Relaxed structures: Cs2CuAuBr6

Films of Cs2CuAuBr6 with (100) faces were cut to different thicknesses. Each has the bulk's composition, and bare surfaces. Indices refer to the conventional cell of the ordered crystal (I4/mmm). The in-plane lattice was held at the bulk's, and all atoms relaxed.

Cs2CuAuBr6 (I4/mmm), relaxed in PBEsol:
{"group": "I4/mmm", "cell": {"a": 7.492, "c": 11.126}, "sites": [["Au", "2b", 0, 0, 0.5], ["Br", "4e", 0, 0, 0.2053], ["Br", "8h", 0.2349, 0.2349, 0.5], ["Cs", "4d", 0, 0.5, 0.25], ["Cu", "2a", 0, 0, 0]]}

Cs2CuAuBr6 (I4/mmm), relaxed in r2SCAN:
{"group": "I4/mmm", "cell": {"a": 7.633, "c": 11.335}, "sites": [["Au", "2b", 0, 0, 0.5], ["Br", "4e", 0, 0, 0.2024], ["Br", "8h", 0.2315, 0.2315, 0.5], ["Cs", "4d", 0, 0.5, 0.25], ["Cu", "2a", 0, 0, 0]]}

The (100) surface of Cs2CuAuBr6 (I4/mmm), 3.8 Å film, relaxed in HSE06:
10
Lattice="7.8318 0 0 0 11.5837 0 0 0 16.511" pbc="T T F"
Br 2.185 0 6.527
Br 5.646 0 6.527
Au 3.916 0 8.256
Cs 0 2.497 8.256
Br 3.916 3.56 8.256
Cu 3.916 5.792 8.256
Br 3.916 8.024 8.256
Cs 0 9.087 8.256
Br 2.185 0 9.984
Br 5.646 0 9.984

The (100) surface of Cs2CuAuBr6 (I4/mmm), 3.8 Å film, relaxed in PBEsol:
10
Lattice="7.4912 0 0 0 11.1313 0 0 0 16.511" pbc="T T F"
Br 2.02 0 6.525
Br 5.471 0 6.525
Au 3.746 0 8.256
Cs 0 2.472 8.256
Br 3.746 3.365 8.256
Cu 3.746 5.566 8.256
Br 3.746 7.766 8.256
Cs 0 8.659 8.256
Br 2.02 0 9.986
Br 5.471 0 9.986

The (100) surface of Cs2CuAuBr6 (I4/mmm), 3.8 Å film, relaxed in r2SCAN:
10
Lattice="7.6332 0 0 0 11.3388 0 0 0 16.511" pbc="T T F"
Br 2.08 0 6.515
Br 5.553 0 6.515
Au 3.817 0 8.256
Cs 0 2.527 8.256
Br 3.817 3.455 8.256
Cu 3.817 5.669 8.256
Br 3.817 7.884 8.256
Cs 0 8.812 8.256
Br 2.08 0 9.996
Br 5.553 0 9.996

The (100) surface of Cs2CuAuBr6 (I4/mmm), 7.5 Å film, relaxed in HSE06:
20
Lattice="7.8318 0 0 0 11.5837 0 0 0 20.2779" pbc="T T F"
Br 2.15 0 6.514
Br 5.681 0 6.514
Br 3.916 3.543 8.147
Br 3.916 8.04 8.147
Au 3.916 0 8.212
Cu 3.916 5.792 8.315
Cs 0 2.646 8.373
Cs 0 8.938 8.373
Br 2.205 0 9.985
Br 5.627 0 9.985
Br 1.711 5.792 10.292
Br 6.12 5.792 10.292
Cs 3.916 3.146 11.905
Cs 3.916 8.438 11.905
Cu 0 0 11.963
Br 0 2.248 12.131
Au 0 5.792 12.066
Br 0 9.335 12.131
Br 1.766 5.792 13.764
Br 6.066 5.792 13.764

The (100) surface of Cs2CuAuBr6 (I4/mmm), 7.5 Å film, relaxed in PBEsol:
20
Lattice="7.4912 0 0 0 11.1313 0 0 0 20.2779" pbc="T T F"
Br 1.953 0 6.602
Br 5.538 0 6.602
Br 3.746 3.348 8.127
Br 3.746 7.783 8.127
Au 3.746 0 8.295
Cs 0 2.567 8.397
Cs 0 8.564 8.397
Cu 3.746 5.566 8.529
Br 2.032 0 10.111
Br 5.459 0 10.111
Br 1.714 5.566 10.166
Br 5.777 5.566 10.166
Cu 0 0 11.749
Cs 3.746 2.998 11.881
Cs 3.746 8.133 11.881
Au 0 5.566 11.983
Br 0 2.217 12.151
Br 0 8.914 12.151
Br 1.792 5.566 13.676
Br 5.699 5.566 13.676

The (100) surface of Cs2CuAuBr6 (I4/mmm), 7.5 Å film, relaxed in r2SCAN:
20
Lattice="7.6332 0 0 0 11.3388 0 0 0 20.2779" pbc="T T F"
Br 2.02 0 6.552
Br 5.614 0 6.552
Br 3.817 3.439 8.12
Br 3.817 7.9 8.12
Au 3.817 0 8.26
Cs 0 2.634 8.345
Cs 0 8.705 8.345
Cu 3.817 5.669 8.544
Br 2.082 0 10.082
Br 5.551 0 10.082
Br 1.735 5.669 10.196
Br 5.899 5.669 10.196
Cu 0 0 11.734
Cs 3.817 3.036 11.933
Cs 3.817 8.303 11.933
Au 0 5.669 12.018
Br 0 2.23 12.158
Br 0 9.109 12.158
Br 1.797 5.669 13.726
Br 5.836 5.669 13.726

The (100) surface of Cs2CuAuBr6 (I4/mmm), 11.3 Å film, relaxed in HSE06:
30
Lattice="7.8318 0 0 0 11.5837 0 0 0 24.0448" pbc="T T F"
Br 2.161 0 6.371
Br 5.671 0 6.371
Au 3.916 0 8.069
Br 3.916 3.541 8.13
Br 3.916 8.043 8.13
Cs 0 2.691 8.267
Cu 3.916 5.792 8.348
Cs 0 8.893 8.267
Br 2.199 0 9.83
Br 5.633 0 9.83
Br 1.74 5.792 10.266
Br 6.092 5.792 10.266
Cu 0 0 12.022
Br 0 2.272 12.022
Cs 3.916 2.955 12.022
Au 0 5.792 12.022
Cs 3.916 8.629 12.022
Br 0 9.312 12.022
Br 1.74 5.792 13.779
Br 6.092 5.792 13.779
Br 2.199 0 14.215
Br 5.633 0 14.215
Cu 3.916 5.792 15.697
Cs 0 2.691 15.777
Cs 0 8.893 15.777
Br 3.916 3.541 15.915
Br 3.916 8.043 15.915
Au 3.916 0 15.976
Br 2.161 0 17.674
Br 5.671 0 17.674

The (100) surface of Cs2CuAuBr6 (I4/mmm), 11.3 Å film, relaxed in PBEsol:
30
Lattice="7.4912 0 0 0 11.1313 0 0 0 24.0448" pbc="T T F"
Br 1.975 0 6.579
Br 5.516 0 6.579
Br 3.746 3.349 8.12
Br 3.746 7.782 8.12
Au 3.746 0 8.275
Cs 0 2.617 8.35
Cs 0 8.514 8.35
Cu 3.746 5.566 8.582
Br 2.023 0 10.058
Br 5.468 0 10.058
Br 1.758 5.566 10.225
Br 5.734 5.566 10.225
Cu 0 0 12.022
Br 0 2.28 12.022
Cs 3.746 2.845 12.022
Au 0 5.566 12.022
Cs 3.746 8.286 12.022
Br 0 8.852 12.022
Br 1.758 5.566 13.82
Br 5.734 5.566 13.82
Br 2.023 0 13.987
Br 5.468 0 13.987
Cu 3.746 5.566 15.463
Cs 0 2.617 15.694
Cs 0 8.514 15.694
Au 3.746 0 15.77
Br 3.746 3.349 15.925
Br 3.746 7.782 15.925
Br 1.975 0 17.466
Br 5.516 0 17.466

The (100) surface of Cs2CuAuBr6 (I4/mmm), 11.3 Å film, relaxed in r2SCAN:
30
Lattice="7.6332 0 0 0 11.3388 0 0 0 24.0448" pbc="T T F"
Br 2.042 0 6.486
Br 5.591 0 6.486
Br 3.817 3.44 8.084
Br 3.817 7.899 8.084
Au 3.817 0 8.195
Cs 0 2.679 8.283
Cs 0 8.66 8.283
Cu 3.817 5.669 8.574
Br 2.081 0 9.983
Br 5.552 0 9.983
Br 1.779 5.669 10.218
Br 5.854 5.669 10.218
Cu 0 0 12.022
Br 0 2.289 12.022
Cs 3.817 2.878 12.022
Au 0 5.669 12.022
Cs 3.817 8.46 12.022
Br 0 9.049 12.022
Br 1.779 5.669 13.827
Br 5.854 5.669 13.827
Br 2.081 0 14.062
Br 5.552 0 14.062
Cu 3.817 5.669 15.471
Au 3.817 0 15.849
Cs 0 2.679 15.762
Cs 0 8.66 15.762
Br 3.817 3.44 15.961
Br 3.817 7.899 15.961
Br 2.042 0 17.559
Br 5.591 0 17.559

The (100) surface of Cs2CuAuBr6 (I4/mmm), 15.1 Å film, relaxed in HSE06:
40
Lattice="7.8318 0 0 0 11.5837 0 0 0 27.8117" pbc="T T F"
Br 2.161 0 6.301
Br 5.671 0 6.301
Au 3.916 0 7.999
Br 3.916 3.542 8.055
Br 3.916 8.042 8.055
Cs 0 2.678 8.208
Cs 0 8.906 8.208
Cu 3.916 5.792 8.269
Br 2.2 0 9.759
Br 5.632 0 9.759
Br 1.732 5.792 10.164
Br 6.1 5.792 10.164
Cs 3.916 2.909 11.942
Au 0 5.792 11.918
Cs 3.916 8.675 11.942
Cu 0 0 12.023
Br 0 2.274 11.963
Br 0 9.309 11.963
Br 1.748 5.792 13.661
Br 6.084 5.792 13.661
Br 2.168 0 14.151
Br 5.664 0 14.151
Br 3.916 3.517 15.849
Cu 3.916 5.792 15.788
Br 3.916 8.066 15.849
Au 3.916 0 15.893
Cs 0 2.883 15.87
Cs 0 8.701 15.87
Br 2.184 0 17.648
Br 5.648 0 17.648
Br 1.716 5.792 18.053
Br 6.116 5.792 18.053
Cu 0 0 19.542
Cs 3.916 3.114 19.604
Cs 3.916 8.47 19.604
Br 0 2.25 19.757
Au 0 5.792 19.812
Br 0 9.334 19.757
Br 1.755 5.792 21.511
Br 6.077 5.792 21.511

The (100) surface of Cs2CuAuBr6 (I4/mmm), 15.1 Å film, relaxed in PBEsol:
40
Lattice="7.4912 0 0 0 11.1313 0 0 0 27.8117" pbc="T T F"
Br 1.975 0 6.581
Br 5.516 0 6.581
Br 3.746 3.353 8.146
Br 3.746 7.778 8.146
Au 3.746 0 8.281
Cs 0 2.592 8.363
Cs 0 8.539 8.363
Cu 3.746 5.566 8.598
Br 2.02 0 10.061
Br 5.471 0 10.061
Br 1.746 5.566 10.23
Br 5.745 5.566 10.23
Br 0 2.286 12.019
Cs 3.746 2.792 12.021
Au 0 5.566 12.023
Cs 3.746 8.339 12.021
Br 0 8.846 12.019
Cu 0 0 12.088
Br 1.774 5.566 13.787
Br 5.718 5.566 13.787
Br 1.972 0 14.025
Br 5.519 0 14.025
Cu 3.746 5.566 15.724
Au 3.746 0 15.789
Cs 0 2.773 15.791
Br 3.746 3.28 15.792
Br 3.746 7.851 15.792
Cs 0 8.358 15.791
Br 2 0 17.581
Br 5.491 0 17.581
Br 1.726 5.566 17.75
Br 5.765 5.566 17.75
Cu 0 0 19.214
Cs 3.746 2.974 19.449
Cs 3.746 8.158 19.449
Au 0 5.566 19.53
Br 0 2.213 19.666
Br 0 8.919 19.666
Br 1.77 5.566 21.231
Br 5.721 5.566 21.231

The (100) surface of Cs2CuAuBr6 (I4/mmm), 15.1 Å film, relaxed in r2SCAN:
40
Lattice="7.6332 0 0 0 11.3388 0 0 0 27.8117" pbc="T T F"
Br 2.043 0 6.451
Br 5.59 0 6.451
Br 3.817 3.444 8.072
Br 3.817 7.895 8.072
Au 3.817 0 8.164
Cs 0 2.653 8.265
Cs 0 8.685 8.265
Cu 3.817 5.669 8.551
Br 2.082 0 9.948
Br 5.551 0 9.948
Br 1.766 5.669 10.184
Br 5.868 5.669 10.184
Br 0 2.295 11.991
Cs 3.817 2.833 11.995
Au 0 5.669 11.983
Cs 3.817 8.506 11.995
Br 0 9.043 11.991
Cu 0 0 12.098
Br 1.786 5.669 13.759
Br 5.847 5.669 13.759
Br 2.031 0 14.053
Br 5.602 0 14.053
Cu 3.817 5.669 15.713
Au 3.817 0 15.828
Cs 0 2.836 15.816
Br 3.817 3.374 15.82
Br 3.817 7.965 15.82
Cs 0 8.502 15.816
Br 2.051 0 17.627
Br 5.582 0 17.627
Br 1.735 5.669 17.863
Br 5.899 5.669 17.863
Cu 0 0 19.261
Cs 3.817 3.016 19.546
Cs 3.817 8.323 19.546
Au 0 5.669 19.648
Br 0 2.225 19.74
Br 0 9.113 19.74
Br 1.773 5.669 21.361
Br 5.86 5.669 21.361
